Relaxed surfaces of Pr2NBr2F (Ibam)

Miller indices refer to the conventional cell with roughly a = 5.9 Å, b = 14.7 Å, c = 5.9 Å. A slab's termination, or an adsorbate's site, needn't be the most stable one. Unless it was free, the lattice is the bulk crystal's, which may come from another functional.

A (010) slab (8 Br, 4 F, 4 N and 8 Pr atoms), relaxed in r2SCAN+rVV10:
24
Lattice="5.917 0 0 0 5.9687 0 0 0 28.0777" pbc="T T F"
Br 4.464 0 7.647
Br 1.453 2.984 7.647
Pr 1.69 0 9.191
Pr 4.227 2.984 9.191
F 0 1.492 10.399
N 2.959 1.492 10.429
F 0 4.476 10.399
N 2.959 4.476 10.429
Pr 4.249 0 11.649
Pr 1.668 2.984 11.649
Br 1.347 0 13.066
Br 4.57 2.984 13.066
Br 4.306 0 15.012
Br 1.611 2.984 15.012
Pr 1.29 0 16.429
Pr 4.627 2.984 16.429
N 0 1.492 17.648
N 0 4.476 17.648
F 2.959 1.492 17.679
F 2.959 4.476 17.679
Pr 4.649 0 18.886
Pr 1.268 2.984 18.886
Br 1.506 0 20.431
Br 4.411 2.984 20.431
